Relaxed structures from a DFT study of these cases:
- the reaction HfCl4 → HfCl3* + Cl* at a full inhibitor layer of butylphosphonic acid (bound by BuPO3H2 + OH* → PC4H10O3* + H2O; 3.3 per nm²), less one molecule per cell, on amorphous HfO2 with 6.7 OH per nm²
- HfCl4 adsorbed on a full inhibitor layer of butylphosphonic acid (bound by BuPO3H2 + OH* → PC4H10O3* + H2O; 3.3 per nm²), less one molecule per cell, on amorphous HfO2 with 6.7 OH per nm²
- the reaction O-H* + HfCl4 → O-HfCl3* + HCl at a full inhibitor layer of butylphosphonic acid (bound by BuPO3H2 + OH* → PC4H10O3* + H2O; 3.3 per nm²), less one molecule per cell, on amorphous HfO2 with 6.7 OH per nm²
- the reaction [C4H9O3P]H* + HfCl4 → [C4H9O3P]HfCl3* + HCl at a full inhibitor layer of butylphosphonic acid (bound by BuPO3H2 + OH* → PC4H10O3* + H2O; 3.3 per nm²), less one molecule per cell, on amorphous HfO2 with 6.7 OH per nm²
- the reaction HfCl4 → HfCl3* + Cl* at a full inhibitor layer of butylphosphonic acid (bound by BuPO3H2 + OH* → PC4H10O3* + H2O; 3.3 per nm²) on amorphous HfO2 with 6.7 OH per nm²
- the reaction [C4H10O3P]H* + HfCl4 → [C4H10O3P]HfCl3* + HCl at a full inhibitor layer of butylphosphonic acid (bound by BuPO3H2 + OH* → PC4H10O3* + H2O; 3.3 per nm²) on amorphous HfO2 with 6.7 OH per nm²
- HfCl4 adsorbed on a full inhibitor layer of butylphosphonic acid (bound by BuPO3H2 + OH* → PC4H10O3* + H2O; 3.3 per nm²) on amorphous HfO2 with 6.7 OH per nm²
- the reaction O-H* + HfCl4 → O-HfCl3* + HCl at a full inhibitor layer of butylphosphonic acid (bound by BuPO3H2 + OH* → PC4H10O3* + H2O; 3.3 per nm²) on amorphous HfO2 with 6.7 OH per nm²

They can include metastable forms and reference structures, such as a clean host or a free molecule. Learned potentials proposed many of the starting structures, and made any amorphous part.

A slab (C12H41Hf28O69P3), relaxed in r2SCAN+rVV10 with the first 49 atoms held:
153
Lattice="11.0452 0 0 -0.3012 10.8186 0 0 0 32.5" pbc="T T F"
H 3.936 6.808 6
O 4.147 7.473 6.655
H 0.503 1.544 7.021
H 2.618 3.776 7.005
O 1.034 0.885 7.479
O 1.971 3.436 7.627
H 6.892 8.544 7.691
O 1.544 9.102 7.869
O 9.528 8.735 8.066
Hf 3.057 7.979 8.209
H 4.377 10.627 8.22
O 2.018 6.307 8.3
O 4.565 9.685 8.312
O 6.901 8.257 8.61
Hf -0.088 9.996 8.559
O 10.165 4.413 8.75
Hf 2.333 1.742 8.914
O 4.261 1.958 8.916
Hf 1.026 4.792 8.981
H 6.879 6.044 8.958
O 9.872 0.572 9.287
O 6.962 5.309 9.578
O 7.571 2.533 9.751
Hf 8.725 8.243 9.782
O 1.72 0.124 9.932
Hf 5.617 9.168 10.042
O 1.548 3.061 10.13
Hf 8.717 4.309 10.109
O 3.958 7.954 10.117
Hf 5.618 2.347 10.356
O 9.403 6.454 10.389
O 10.53 9.066 10.431
O 5.564 0.263 10.567
Hf 8.797 1.012 10.78
O 7.66 9.826 10.836
O 0.983 5.385 10.872
O 5.046 4.194 10.951
O 6.887 7.56 10.973
O 9.74 2.813 11.216
Hf 6.206 5.764 11.69
O 1.466 8.172 11.661
Hf 0.733 10.249 11.7
Hf -0.152 6.857 11.828
Hf 0.517 3.438 11.92
O 7.726 4.499 11.956
O 4.279 2.079 12.061
O 6.846 1.814 12.203
Hf 3.387 7.977 12.179
O 5.192 9.052 12.168
O 9.935 0.156 12.271
O 0.977 1.449 12.305
O 4.208 6.098 12.369
O 2.814 10.147 12.573
Hf 5.156 0.305 12.671
O 10.359 5.027 12.655
Hf 7.396 8.7 12.736
Hf 4.02 4.011 12.762
O 9.403 8.086 12.77
O 2.136 3.76 13.169
O 6.768 6.867 13.396
O 6.69 10.455 13.502
Hf 7.452 3.09 13.644
O 0.435 9.875 13.691
O 0.382 6.876 13.935
Hf 10.817 1.051 13.958
O 5.634 4.088 13.955
O 8.874 1.748 14.237
O 0.001 3.111 14.199
O 3.104 8.04 14.231
O 8.223 4.838 14.511
O 4.409 0.242 14.568
Hf 10.229 5.078 14.697
Hf 10.172 8.548 14.731
Hf 2.252 10.077 14.715
O 7.945 8.746 14.836
O 1.642 1.107 15.007
O 3.271 5.093 15.013
H 4.768 6.99 14.959
Hf 7.93 0.147 15.144
O 6.569 1.808 15.135
Hf 1.871 3.306 15.242
Hf 7.441 6.626 15.304
Hf 1.947 6.806 15.386
O 9.661 10.527 15.42
O 5.338 6.576 15.623
O 3.791 2.728 15.684
O 9.479 6.823 15.667
O 0.911 5.083 15.783
O 0.965 8.618 15.785
Hf 4.963 4.484 16.04
Hf 4.987 1.177 16.308
O 9.646 3.923 16.527
O 6.903 5.121 16.687
O 3.225 10.147 16.704
O 6.318 10.6 16.727
H 10.095 0.847 16.774
H 7.557 4.421 16.828
O 0.833 2.761 17.047
H 6.322 9.695 17.081
O 5.747 2.875 17.336
O 2.652 7.01 17.293
O 7.027 7.807 17.303
O 9.687 1.526 17.365
P 10.408 2.954 17.403
H 1.135 0.308 17.747
O 4.112 5.026 17.824
H 6.19 7.493 17.759
H 7.737 7.733 17.953
H 9.789 9.67 18.102
H 5.354 2.965 18.212
H 0.977 8.576 18.203
P 3.044 10.523 18.206
O 4.094 1.036 18.285
P 3.614 6.392 18.319
H 9.819 7.246 18.593
O 4.766 7.349 18.626
C 1.308 10.662 18.617
H 8.423 4.61 18.802
H 4.178 8.614 18.88
C 0.685 9.307 18.96
C 10.208 3.456 19.11
C 10.21 9.335 19.057
H 8.11 2.932 19.186
O 3.652 9.486 19.165
H 10.841 4.337 19.255
H 1.515 0.556 19.444
C 8.751 3.784 19.44
C 9.659 7.956 19.413
H 1.753 5.551 19.473
H 8.593 7.993 19.662
H 10.599 2.661 19.752
C 2.659 6.072 19.802
H 9.893 10.071 19.803
H 1.098 8.964 19.913
H 2.347 7.039 20.207
H 10.162 7.549 20.294
H 3.756 4.319 20.392
H 6.763 5.371 20.497
C 3.403 5.249 20.849
H 6.414 3.705 20.946
C 8.529 4.176 20.894
H 9.182 5.021 21.143
C 7.075 4.551 21.15
H 4.295 5.793 21.176
H 8.828 3.352 21.551
H 1.639 4.383 21.715
C 2.533 4.917 22.056
H 6.91 4.861 22.184
H 2.178 5.847 22.514
H 3.617 3.139 22.65
C 3.274 4.079 23.087
H 4.155 4.608 23.459
H 2.642 3.84 23.944

A slab (C12H41Hf28O69P3), relaxed in r2SCAN+rVV10 with the first 49 atoms held:
153
Lattice="11.0452 0 0 -0.3012 10.8186 0 0 0 32.5" pbc="T T F"
H 3.936 6.808 6
O 4.147 7.473 6.655
H 0.503 1.544 7.021
H 2.618 3.776 7.005
O 1.034 0.885 7.479
O 1.971 3.436 7.627
H 6.892 8.544 7.691
O 1.544 9.102 7.869
O 9.528 8.735 8.066
Hf 3.057 7.979 8.209
H 4.377 10.627 8.22
O 2.018 6.307 8.3
O 4.565 9.685 8.312
O 6.901 8.257 8.61
Hf -0.088 9.996 8.559
O 10.165 4.413 8.75
Hf 2.333 1.742 8.914
O 4.261 1.958 8.916
Hf 1.026 4.792 8.981
H 6.879 6.044 8.958
O 9.872 0.572 9.287
O 6.962 5.309 9.578
O 7.571 2.533 9.751
Hf 8.725 8.243 9.782
O 1.72 0.124 9.932
Hf 5.617 9.168 10.042
O 1.548 3.061 10.13
Hf 8.717 4.309 10.109
O 3.958 7.954 10.117
Hf 5.618 2.347 10.356
O 9.403 6.454 10.389
O 10.53 9.066 10.431
O 5.564 0.263 10.567
Hf 8.797 1.012 10.78
O 7.66 9.826 10.836
O 0.983 5.385 10.872
O 5.046 4.194 10.951
O 6.887 7.56 10.973
O 9.74 2.813 11.216
Hf 6.206 5.764 11.69
O 1.466 8.172 11.661
Hf 0.733 10.249 11.7
Hf -0.152 6.857 11.828
Hf 0.517 3.438 11.92
O 7.726 4.499 11.956
O 4.279 2.079 12.061
O 6.846 1.814 12.203
Hf 3.387 7.977 12.179
O 5.192 9.052 12.168
O 9.939 0.157 12.268
O 0.981 1.449 12.3
O 4.21 6.097 12.374
O 2.817 10.147 12.575
Hf 5.161 0.302 12.67
O 10.347 5.027 12.65
Hf 7.398 8.696 12.736
Hf 4.017 4.007 12.753
O 9.401 8.092 12.773
O 2.136 3.765 13.169
O 6.77 6.868 13.399
O 6.696 10.45 13.502
Hf 7.442 3.088 13.646
O 0.439 9.875 13.695
O 0.386 6.88 13.924
Hf 10.824 1.049 13.955
O 5.613 4.071 13.967
O 8.877 1.749 14.236
O 0.001 3.108 14.184
O 3.092 8.03 14.235
O 8.187 4.831 14.528
O 4.434 0.201 14.571
Hf 10.198 5.066 14.687
Hf 10.171 8.55 14.736
Hf 2.251 10.075 14.735
O 7.936 8.752 14.848
H 4.733 6.96 14.925
O 1.643 1.116 15.003
O 3.247 5.076 15.038
Hf 7.937 0.166 15.136
O 6.551 1.782 15.088
Hf 1.856 3.316 15.242
Hf 7.432 6.651 15.321
Hf 1.919 6.806 15.385
O 9.659 10.532 15.412
O 5.305 6.555 15.594
O 9.478 6.812 15.629
O 3.771 2.72 15.728
O 0.877 5.081 15.775
O 0.962 8.614 15.797
Hf 4.958 4.491 16.038
Hf 4.963 1.181 16.296
O 9.601 3.857 16.477
O 6.877 5.184 16.734
O 3.213 10.223 16.699
H 10.128 0.82 16.826
O 6.429 10.617 16.837
H 7.541 4.492 16.866
O 0.812 2.792 17.06
H 6.76 8.746 17.091
O 5.806 2.875 17.29
O 2.594 6.94 17.322
O 7.053 7.83 17.263
O 9.71 1.49 17.419
P 10.379 2.948 17.402
H 6.99 0.042 17.734
H 6.328 7.423 17.776
H 1.425 0.819 17.932
O 4.083 4.953 17.85
H 5.447 2.954 18.182
O 4.338 0.945 18.312
P 3.146 10.498 18.252
P 3.467 6.252 18.367
H 0.894 9.942 18.362
C 1.737 0.037 18.63
H 7.999 3.613 18.629
O 4.618 7.203 18.799
H 4.24 8.211 18.932
H 10.43 4.592 19.034
C 10.12 3.541 19.068
O 3.652 9.394 19.132
H 0.855 7.229 19.372
C 8.648 3.434 19.49
H 1.865 4.946 19.459
H 1.963 2.511 19.707
H 8.438 2.409 19.811
H 10.783 3.022 19.763
C 2.436 5.829 19.767
H 6.203 4.677 19.964
C 1.448 0.456 20.072
H 0.362 0.573 20.177
C 1.494 6.946 20.216
H 8.549 5.426 20.283
H 3.217 1.607 20.508
C 2.135 1.757 20.484
H 2.069 7.84 20.474
C 8.256 4.415 20.589
H 3.099 5.512 20.578
H 1.437 10.473 20.758
C 6.757 4.383 20.86
H 10.009 7.839 20.938
H 6.43 3.38 21.146
H 0.098 5.597 21.145
C 0.625 6.525 21.395
H 8.817 4.194 21.505
H 6.478 5.068 21.661
C 1.654 2.264 21.836
H 0.574 2.442 21.837
C 10.663 7.599 21.78
H 2.144 3.201 22.111
H 0.122 8.522 22.077
H 1.265 6.288 22.252
H 1.862 1.536 22.624
H 10.032 7.28 22.612

A slab (C12Cl4H41Hf29O69P3), relaxed in r2SCAN+rVV10 with the first 49 atoms held:
158
Lattice="11.0452 0 0 -0.3012 10.8186 0 0 0 32.5" pbc="T T F"
H 3.936 6.808 6
O 4.147 7.473 6.655
H 0.503 1.544 7.021
H 2.618 3.776 7.005
O 1.034 0.885 7.479
O 1.971 3.436 7.627
H 6.892 8.544 7.691
O 1.544 9.102 7.869
O 9.528 8.735 8.066
Hf 3.057 7.979 8.209
H 4.377 10.627 8.22
O 2.018 6.307 8.3
O 4.565 9.685 8.312
O 6.901 8.257 8.61
Hf -0.088 9.996 8.559
O 10.165 4.413 8.75
Hf 2.333 1.742 8.914
O 4.261 1.958 8.916
Hf 1.026 4.792 8.981
H 6.879 6.044 8.958
O 9.872 0.572 9.287
O 6.962 5.309 9.578
O 7.571 2.533 9.751
Hf 8.725 8.243 9.782
O 1.72 0.124 9.932
Hf 5.617 9.168 10.042
O 1.548 3.061 10.13
Hf 8.717 4.309 10.109
O 3.958 7.954 10.117
Hf 5.618 2.347 10.356
O 9.403 6.454 10.389
O 10.53 9.066 10.431
O 5.564 0.263 10.567
Hf 8.797 1.012 10.78
O 7.66 9.826 10.836
O 0.983 5.385 10.872
O 5.046 4.194 10.951
O 6.887 7.56 10.973
O 9.74 2.813 11.216
Hf 6.206 5.764 11.69
O 1.466 8.172 11.661
Hf 0.733 10.249 11.7
Hf -0.152 6.857 11.828
Hf 0.517 3.438 11.92
O 7.726 4.499 11.956
O 4.279 2.079 12.061
O 6.846 1.814 12.203
Hf 3.387 7.977 12.179
O 5.192 9.052 12.168
O 9.991 0.158 12.21
O 1.003 1.463 12.29
O 4.212 6.097 12.364
O 2.844 10.148 12.584
Hf 5.177 0.3 12.676
Hf 4.003 4.011 12.748
O 10.33 5.028 12.68
Hf 7.405 8.697 12.741
O 9.406 8.093 12.785
O 2.123 3.754 13.174
O 6.778 6.851 13.4
O 6.723 10.454 13.518
Hf 7.452 3.096 13.624
O 0.485 9.854 13.675
Hf 10.833 1.052 13.928
O 0.4 6.864 13.926
O 5.609 4.076 13.954
O 8.876 1.765 14.148
O -0.013 3.109 14.205
O 3.134 8.021 14.239
O 4.468 0.18 14.598
O 8.128 4.822 14.646
Hf 10.196 5.055 14.73
Hf 2.261 10.075 14.722
Hf 10.2 8.544 14.756
O 7.894 8.696 14.854
O 1.666 1.113 14.966
O 3.272 5.076 14.973
H 4.779 6.979 14.963
Hf 7.985 0.193 15.149
O 6.57 1.797 15.073
O 9.637 10.475 15.15
Hf 1.843 3.281 15.243
Hf 7.455 6.684 15.309
Hf 1.933 6.803 15.361
O 5.349 6.559 15.63
O 9.484 6.802 15.632
O 3.783 2.71 15.702
O 0.898 5.062 15.775
O 1.007 8.616 15.771
Hf 4.932 4.488 15.985
Hf 5.022 1.206 16.278
O 9.58 3.949 16.608
O 3.168 10.292 16.757
O 6.387 10.602 16.811
O 9.471 1.504 16.951
O 0.718 2.683 16.976
O 6.866 5.383 17.083
H 6.564 8.698 17.111
O 5.852 2.947 17.227
H 7.512 4.656 17.173
P 10.287 2.838 17.345
O 2.632 6.977 17.284
O 7.18 7.96 17.319
H 9.775 0.655 17.385
H 8.062 8.492 17.564
O 3.853 4.805 17.706
H 6.746 10.759 17.697
Cl 9.426 9.549 18.004
H 5.583 3.065 18.149
H 1.452 0.932 18.176
P 3.444 6.169 18.288
P 3.166 10.614 18.273
O 4.477 0.944 18.35
O 4.746 6.934 18.614
H 0.948 10.068 18.654
C 1.836 0.155 18.847
Hf 6.705 6.523 19.001
C 10.158 2.926 19.129
H 8.001 2.737 19.226
Cl 9.058 6.233 19.192
H 4.514 9.107 19.206
O 3.591 9.414 19.177
H 10.24 3.981 19.404
H 1.768 5.061 19.433
H 8.874 1.232 19.479
H -0.005 2.421 19.53
H 1.053 7.467 19.485
C 8.885 2.304 19.707
C 2.458 5.856 19.742
H 2.21 2.636 19.816
C 1.747 0.589 20.314
Cl 6.079 4.655 20.32
C 1.673 7.049 20.285
Cl 6.618 8.483 20.379
H 3.534 1.775 20.549
H 3.121 5.421 20.498
H 0.684 0.666 20.568
C 2.451 1.915 20.607
H 2.36 7.838 20.596
H 1.848 10.622 20.96
H 10.353 8.21 21.126
C 8.782 2.485 21.216
H 0.126 5.835 21.157
H 6.675 1.99 21.335
H 8.678 3.551 21.446
C 0.781 6.659 21.459
H 7.754 0.625 21.634
H 9.719 2.155 21.68
C 7.619 1.696 21.801
C -0.064 7.833 21.936
C 2.076 2.485 21.967
H 1.012 2.731 22.014
H 2.638 3.395 22.185
H 1.402 6.28 22.279
H 0.57 8.654 22.282
H 2.285 1.768 22.764
H 10.327 7.547 22.761
H 7.525 1.86 22.876

A slab (C12Cl3H40Hf29O69P3), relaxed in r2SCAN+rVV10 with the first 49 atoms held:
156
Lattice="11.0452 0 0 -0.3012 10.8186 0 0 0 32.5" pbc="T T F"
H 3.936 6.808 6
O 4.147 7.473 6.655
H 0.503 1.544 7.021
H 2.618 3.776 7.005
O 1.034 0.885 7.479
O 1.971 3.436 7.627
H 6.892 8.544 7.691
O 1.544 9.102 7.869
O 9.528 8.735 8.066
Hf 3.057 7.979 8.209
H 4.377 10.627 8.22
O 2.018 6.307 8.3
O 4.565 9.685 8.312
O 6.901 8.257 8.61
Hf -0.088 9.996 8.559
O 10.165 4.413 8.75
Hf 2.333 1.742 8.914
O 4.261 1.958 8.916
Hf 1.026 4.792 8.981
H 6.879 6.044 8.958
O 9.872 0.572 9.287
O 6.962 5.309 9.578
O 7.571 2.533 9.751
Hf 8.725 8.243 9.782
O 1.72 0.124 9.932
Hf 5.617 9.168 10.042
O 1.548 3.061 10.13
Hf 8.717 4.309 10.109
O 3.958 7.954 10.117
Hf 5.618 2.347 10.356
O 9.403 6.454 10.389
O 10.53 9.066 10.431
O 5.564 0.263 10.567
Hf 8.797 1.012 10.78
O 7.66 9.826 10.836
O 0.983 5.385 10.872
O 5.046 4.194 10.951
O 6.887 7.56 10.973
O 9.74 2.813 11.216
Hf 6.206 5.764 11.69
O 1.466 8.172 11.661
Hf 0.733 10.249 11.7
Hf -0.152 6.857 11.828
Hf 0.517 3.438 11.92
O 7.726 4.499 11.956
O 4.279 2.079 12.061
O 6.846 1.814 12.203
Hf 3.387 7.977 12.179
O 5.192 9.052 12.168
O 9.942 0.151 12.263
O 0.976 1.45 12.29
O 4.217 6.101 12.375
O 2.826 10.152 12.583
Hf 5.169 0.304 12.679
Hf 4.005 4.01 12.749
O 10.337 5.024 12.685
O 9.415 8.095 12.748
Hf 7.408 8.707 12.721
O 2.126 3.73 13.157
O 6.792 6.876 13.398
O 6.704 10.45 13.506
Hf 7.451 3.093 13.639
O 0.457 9.874 13.684
Hf 10.832 1.048 13.948
O 5.612 4.046 13.943
O 0.402 6.888 13.914
O 8.883 1.749 14.216
O -0.007 3.1 14.209
O 3.109 8.025 14.233
O 4.459 0.162 14.602
O 8.122 4.803 14.665
Hf 10.179 5.05 14.735
Hf 10.195 8.543 14.709
Hf 2.256 10.074 14.731
H 4.775 6.844 14.817
O 7.97 8.761 14.801
O 1.656 1.11 14.981
O 6.555 1.764 15.049
O 3.259 5.037 14.964
Hf 7.968 0.167 15.135
Hf 1.86 3.301 15.238
Hf 7.445 6.728 15.334
Hf 1.929 6.811 15.38
O 9.685 10.51 15.372
O 5.324 6.476 15.526
O 9.49 6.817 15.601
O 3.789 2.693 15.712
O 0.894 5.078 15.754
O 0.985 8.619 15.783
Hf 4.945 4.475 15.994
Hf 5.02 1.197 16.283
O 9.634 3.942 16.613
H 10.186 0.791 16.731
O 3.143 10.296 16.755
O 6.445 10.636 16.824
O 0.818 2.758 17.023
H 6.773 8.805 17.008
O 6.887 5.407 17.066
O 7.05 7.879 17.1
O 9.673 1.487 17.202
O 5.891 2.936 17.208
H 7.497 4.66 17.198
O 2.628 6.955 17.301
P 10.392 2.91 17.416
O 3.898 4.82 17.708
H 6.692 10.711 17.758
H 5.682 3.089 18.142
H 1.461 1.014 18.151
O 4.464 0.936 18.346
P 3.466 6.17 18.313
P 3.133 10.623 18.271
H 0.888 10.14 18.583
O 4.724 6.97 18.669
C 1.794 0.207 18.811
Hf 6.77 6.797 18.82
C 10.246 3.19 19.178
Cl 9.138 6.655 19.225
O 3.523 9.426 19.184
H 8.131 2.753 19.336
H 10.168 4.272 19.321
H 4.466 9.164 19.255
H 1.738 5.068 19.399
H 0.142 2.865 19.631
H 9.176 1.392 19.706
H 1.194 7.513 19.692
C 9.064 2.473 19.838
C 2.485 5.79 19.751
H 2.395 2.608 19.881
Cl 6.583 8.948 19.976
Cl 6.319 4.84 20.187
C 1.679 0.614 20.286
H 3.145 5.256 20.443
C 1.799 6.973 20.429
H 0.622 0.817 20.49
H 3.581 1.573 20.624
C 2.52 1.837 20.651
H 2.55 7.678 20.795
H 1.652 10.587 20.924
H 0.175 5.803 21.21
C 8.95 2.795 21.322
H 8.789 3.87 21.445
H 6.866 2.244 21.508
H 10.595 8.207 21.507
C 0.909 6.525 21.583
H 9.901 2.559 21.814
H 7.988 0.937 21.898
C 7.822 2.014 21.983
C 2.169 2.4 22.02
H 1.142 2.772 22.046
C 0.186 7.695 22.234
H 2.829 3.226 22.289
H 1.518 5.997 22.325
H 0.898 8.422 22.635
H 2.263 1.635 22.795
H 7.736 2.259 23.042
H 10.594 7.365 23.055

A slab (C12H41Hf28O69P3), relaxed in r2SCAN+rVV10 with the first 49 atoms held:
153
Lattice="11.0452 0 0 -0.3012 10.8186 0 0 0 32.5" pbc="T T F"
H 3.936 6.808 6
O 4.147 7.473 6.655
H 0.503 1.544 7.021
H 2.618 3.776 7.005
O 1.034 0.885 7.479
O 1.971 3.436 7.627
H 6.892 8.544 7.691
O 1.544 9.102 7.869
O 9.528 8.735 8.066
Hf 3.057 7.979 8.209
H 4.377 10.627 8.22
O 2.018 6.307 8.3
O 4.565 9.685 8.312
O 6.901 8.257 8.61
Hf -0.088 9.996 8.559
O 10.165 4.413 8.75
Hf 2.333 1.742 8.914
O 4.261 1.958 8.916
Hf 1.026 4.792 8.981
H 6.879 6.044 8.958
O 9.872 0.572 9.287
O 6.962 5.309 9.578
O 7.571 2.533 9.751
Hf 8.725 8.243 9.782
O 1.72 0.124 9.932
Hf 5.617 9.168 10.042
O 1.548 3.061 10.13
Hf 8.717 4.309 10.109
O 3.958 7.954 10.117
Hf 5.618 2.347 10.356
O 9.403 6.454 10.389
O 10.53 9.066 10.431
O 5.564 0.263 10.567
Hf 8.797 1.012 10.78
O 7.66 9.826 10.836
O 0.983 5.385 10.872
O 5.046 4.194 10.951
O 6.887 7.56 10.973
O 9.74 2.813 11.216
Hf 6.206 5.764 11.69
O 1.466 8.172 11.661
Hf 0.733 10.249 11.7
Hf -0.152 6.857 11.828
Hf 0.517 3.438 11.92
O 7.726 4.499 11.956
O 4.279 2.079 12.061
O 6.846 1.814 12.203
Hf 3.387 7.977 12.179
O 5.192 9.052 12.168
O 9.936 0.161 12.276
O 0.976 1.449 12.307
O 4.209 6.098 12.373
O 10.348 5.031 12.639
O 2.818 10.145 12.577
Hf 5.156 0.302 12.673
Hf 7.398 8.695 12.728
Hf 4.028 4.007 12.753
O 9.407 8.085 12.772
O 2.144 3.779 13.164
O 6.765 6.863 13.389
O 6.697 10.455 13.477
Hf 7.449 3.088 13.645
O 0.44 9.873 13.695
O 0.39 6.87 13.943
Hf 10.817 1.053 13.98
O 5.625 4.084 13.965
O 8.875 1.758 14.246
O 0.007 3.123 14.179
O 3.089 8.031 14.245
O 8.22 4.84 14.503
O 4.423 0.223 14.578
Hf 10.224 5.085 14.671
Hf 10.166 8.561 14.735
Hf 2.25 10.084 14.721
O 7.932 8.738 14.823
H 4.764 6.97 14.931
O 1.659 1.12 14.988
Hf 7.937 0.133 15.119
O 6.566 1.798 15.12
O 3.254 5.095 15.056
Hf 1.877 3.311 15.224
Hf 7.439 6.625 15.296
Hf 1.93 6.816 15.422
O 9.642 10.521 15.399
O 5.332 6.572 15.607
O 3.789 2.723 15.71
O 9.478 6.825 15.657
O 0.89 5.081 15.794
O 0.959 8.623 15.809
Hf 4.961 4.486 16.05
Hf 5.005 1.179 16.312
O 9.629 3.916 16.487
O 6.902 5.132 16.693
O 3.183 10.212 16.722
O 6.357 10.608 16.734
H 7.547 4.428 16.854
O 0.826 2.751 17.016
H 6.38 9.71 17.101
O 5.774 2.881 17.322
O 7.064 7.809 17.279
O 2.548 6.931 17.4
P 10.558 3.339 17.527
H 6.179 7.532 17.687
O 4.143 5.04 17.856
H 10.098 1.287 17.962
H 9.545 6.031 18.009
H 7.726 7.641 17.961
H 5.422 2.958 18.216
H 0.781 10.035 18.248
P 3.068 10.553 18.235
H 1.382 0.961 18.289
O 4.22 1.001 18.334
O 9.784 2.148 18.267
P 3.66 6.419 18.328
H 0.748 5.072 18.41
O 4.805 7.431 18.438
C 1.677 0.003 18.728
C 10.897 4.57 18.786
H 4.194 8.639 18.798
C 9.797 5.61 18.988
H 9.154 8.403 19.072
O 3.595 9.436 19.151
H 8.886 5.138 19.374
H 0.143 7.142 19.548
H 0.119 4.065 19.719
C 10.241 6.731 19.919
H 2.183 5.496 19.96
C 3.01 6.207 19.988
C 9.211 7.848 20.016
H 10.099 10.748 20.127
H 2.603 7.174 20.3
H 8.216 7.458 20.253
C 1.202 10.807 20.251
H 0.006 1.52 20.42
H 4.498 4.78 20.62
H 1.377 9.791 20.618
C 0.125 0.468 20.69
H 2.268 0.616 20.722
H 9.468 8.575 20.787
H 10.447 6.325 20.916
H 4.921 6.451 20.95
C 4.091 5.738 20.963
C 10.936 0.287 22.183
H 2.753 4.868 22.406
C 3.575 5.592 22.389
H 9.953 0.656 22.48
H 10.697 10.052 22.467
H 3.152 6.548 22.716
H 0.64 0.825 22.766
H 5.085 4.189 23.059
C 4.668 5.154 23.354
H 5.488 5.876 23.369
H 4.291 5.057 24.373
